Relaxed structures from a DFT study of these cases:
- the reaction Co* + Cl* + HCOOH(g) → Co(HCOO)* + HCl(g) at a top Co atom (originally bonded to 5 Cl) on CoCl2(10-14)
- the reaction Co(HCOO)* + Cl* → Co vacancy + CoCl(HCOO)(g) at a top Co atom (originally bonded to 5 Cl) on CoCl2(10-14)
- the reaction Co* + 2 Cl* → Co vacancy + CoCl2(g) at a top Co atom (originally bonded to 5 Cl) on CoCl2(10-14)
- the reaction Co* + 2 Cl* + HCOOH(g) → Co vacancy + CoCl(HCOO)(g) + HCl(g) at a top Co atom (originally bonded to 5 Cl) on CoCl2(10-14)
- the etch reaction CoCl2(s) + HCOOH(g) → CoCl(HCOO)(g) + HCl(g) of bulk CoCl2 (R-3m)
- a top Co atom (originally bonded to 5 Cl) carrying 1 HCOO (the surface has 1 Cl fewer) on CoCl2(10-14)

They can include metastable forms and reference structures, such as a clean host or a free molecule. Learned potentials proposed many of the starting structures, and made any amorphous part.

A molecule (1 C, 1 Cl, 1 Co, 1 H and 2 O atoms, net moment 3 μB), relaxed in r2SCAN+rVV10:
6
pbc="F F F"
Co 0.658 0.948 0.149
Cl 1.841 2.633 0.42
O 0.216 -0.614 -1.015
C -0.65 -0.931 -0.148
O -0.793 -0.212 0.884
H -1.272 -1.822 -0.289
